Relaxed structures: Fm-3m Au(100) on I-42d AgGaS2(101)

4 cells of Au(100) on 1 of AgGaS2(101), with [01-1] along [010]; the film is strained by +1.5% and −1.4% in the plane and −0.2% along its normal. The learned potential PET-MAD placed the film on the substrate, for up to three pairs of terminations. DFT then relaxed up to 6 Å on each side of the interface, with the rest of the substrate held and the rest of the film rigid, and the same atoms of each slab alone.

The interface (Ag10Au24Ga10S20), relaxed in r2SCAN+rVV10:
64
Lattice="5.7346 0 0 2.8673 5.9002 0 0 0 50.4" pbc="T T F"
S 4.384 3.413 7.293
S 1.589 1.16 8.089
Ga 5.394 5.062 8.304
Ga 2.873 2.864 8.859
S 7.289 4.713 9.419
Ag 5.861 0.816 10.128
S 4.058 2.475 10.798
Ag 5.728 4.291 11.392
S 1.434 0.329 12.246
Ga 2.867 2.046 12.683
S 7.386 3.87 13.309
Ga 2.867 5.693 13.936
S 4.301 1.511 14.372
Ag 5.735 3.44 15.189
S 4.084 5.263 15.815
Ag 2.867 1.186 16.442
S 7.168 3.115 17.258
Ga 2.867 4.833 17.694
S 4.518 0.756 18.321
Ga 5.735 2.58 18.947
S 4.301 4.298 19.384
Ag 2.867 0.326 20.2
S 1.216 2.15 20.827
Ag 2.867 3.973 21.453
S 4.301 0.002 22.27
Ga 5.735 1.72 22.706
S 4.518 3.543 23.333
Ga 5.735 5.367 23.959
S 1.434 1.184 24.396
Ag 2.867 3.113 25.212
S 6.951 4.937 25.839
Ag 5.914 0.726 26.581
S 4.331 2.639 27.202
Ga 5.742 4.364 27.665
S 1.71 0.243 28.581
Ga 2.985 2.136 29.001
S 7.222 3.837 29.303
Ag 8.396 5.595 30.682
S 4.341 2.085 30.797
Ag 5.415 5.013 30.904
Au 3.837 3.746 32.781
Au 3.93 0.611 32.856
Au 1.109 0.76 32.876
Au 6.788 3.602 32.899
Au 2.522 2.186 34.881
Au 5.344 2.182 34.862
Au 2.517 5.135 34.895
Au 5.376 5.12 34.902
Au 1.082 0.719 36.928
Au 3.949 0.706 36.918
Au 6.808 3.644 36.934
Au 3.945 3.66 36.92
Au 2.513 2.182 38.961
Au 5.38 2.182 38.961
Au 2.513 5.132 38.961
Au 5.38 5.132 38.961
Au 1.075 0.7 41.025
Au 3.943 0.7 41.025
Au 3.943 3.65 41.025
Au 6.81 3.65 41.025
Au 2.511 2.176 43.061
Au 5.378 2.176 43.061
Au 2.511 5.126 43.061
Au 5.378 5.126 43.061

The strained slab of Fm-3m Au(100) alone (Au24), relaxed in r2SCAN+rVV10:
24
Lattice="5.7346 0 0 2.8673 5.9002 0 0 0 24" pbc="T T F"
Au 1.082 0.713 6.931
Au 3.95 0.711 6.931
Au 3.95 3.664 6.931
Au 6.817 3.662 6.931
Au 2.515 2.188 8.944
Au 5.381 2.188 8.944
Au 2.514 5.138 8.945
Au 5.382 5.138 8.945
Au 1.081 0.714 10.985
Au 3.948 0.714 10.985
Au 3.948 3.664 10.985
Au 6.815 3.663 10.985
Au 2.514 2.189 13.029
Au 5.381 2.189 13.029
Au 2.514 5.139 13.029
Au 5.381 5.139 13.029
Au 1.077 0.707 15.092
Au 3.944 0.707 15.092
Au 3.944 3.657 15.092
Au 6.811 3.657 15.092
Au 2.512 2.183 17.128
Au 5.38 2.183 17.128
Au 2.512 5.133 17.128
Au 5.38 5.133 17.128

The interface (Ag10Au24Ga10S20), relaxed in r2SCAN+rVV10:
64
Lattice="5.7346 0 0 2.8673 5.9002 0 0 0 50.4" pbc="T T F"
S 6.604 5.686 7.271
Ag 2.686 4.28 7.732
Ag 5.454 1.109 8.516
S 4.417 3.369 9.046
Ga 5.815 5.209 9.309
S 1.679 1.091 10.036
Ga 2.863 2.936 10.689
S 7.161 4.65 11.106
Ag 5.754 0.664 11.911
S 4.084 2.476 12.553
Ag 5.735 4.3 13.18
S 1.434 0.329 13.996
Ga 2.867 2.046 14.433
S 7.386 3.87 15.059
Ga 2.867 5.693 15.686
S 4.301 1.511 16.122
Ag 5.735 3.44 16.939
S 4.084 5.263 17.565
Ag 2.867 1.186 18.192
S 7.168 3.115 19.008
Ga 2.867 4.833 19.445
S 4.518 0.756 20.071
Ga 5.735 2.58 20.698
S 4.301 4.298 21.134
Ag 2.867 0.326 21.951
S 1.216 2.15 22.577
Ag 2.867 3.973 23.204
S 4.301 0.002 24.02
Ga 5.735 1.72 24.457
S 4.518 3.543 25.083
Ga 5.735 5.367 25.71
S 1.414 1.16 26.164
Ag 2.803 3.137 26.937
S 6.954 4.991 27.587
Ag 5.922 0.751 28.366
S 4.363 2.694 28.895
Ga 5.711 4.44 29.419
S 1.73 0.337 30.302
Ga 3.164 2.155 30.765
S 7.36 4.01 30.934
Au 4.317 5.448 32.77
Au 7.207 5.683 32.818
Au 1.361 2.468 32.949
Au 4.315 2.58 32.889
Au 2.85 1.083 34.907
Au 5.734 1.089 34.941
Au 2.857 4.105 34.879
Au 5.719 4.098 34.875
Au 1.427 2.614 36.911
Au 4.289 2.606 36.936
Au 7.156 5.552 36.946
Au 4.292 5.534 36.974
Au 2.857 1.127 38.976
Au 5.725 1.127 38.976
Au 2.857 4.077 38.976
Au 5.725 4.077 38.976
Au 1.42 2.595 41.039
Au 4.288 2.595 41.039
Au 4.288 5.545 41.039
Au 7.155 5.545 41.039
Au 2.856 1.121 43.075
Au 5.723 1.121 43.075
Au 2.856 4.071 43.075
Au 5.723 4.071 43.075
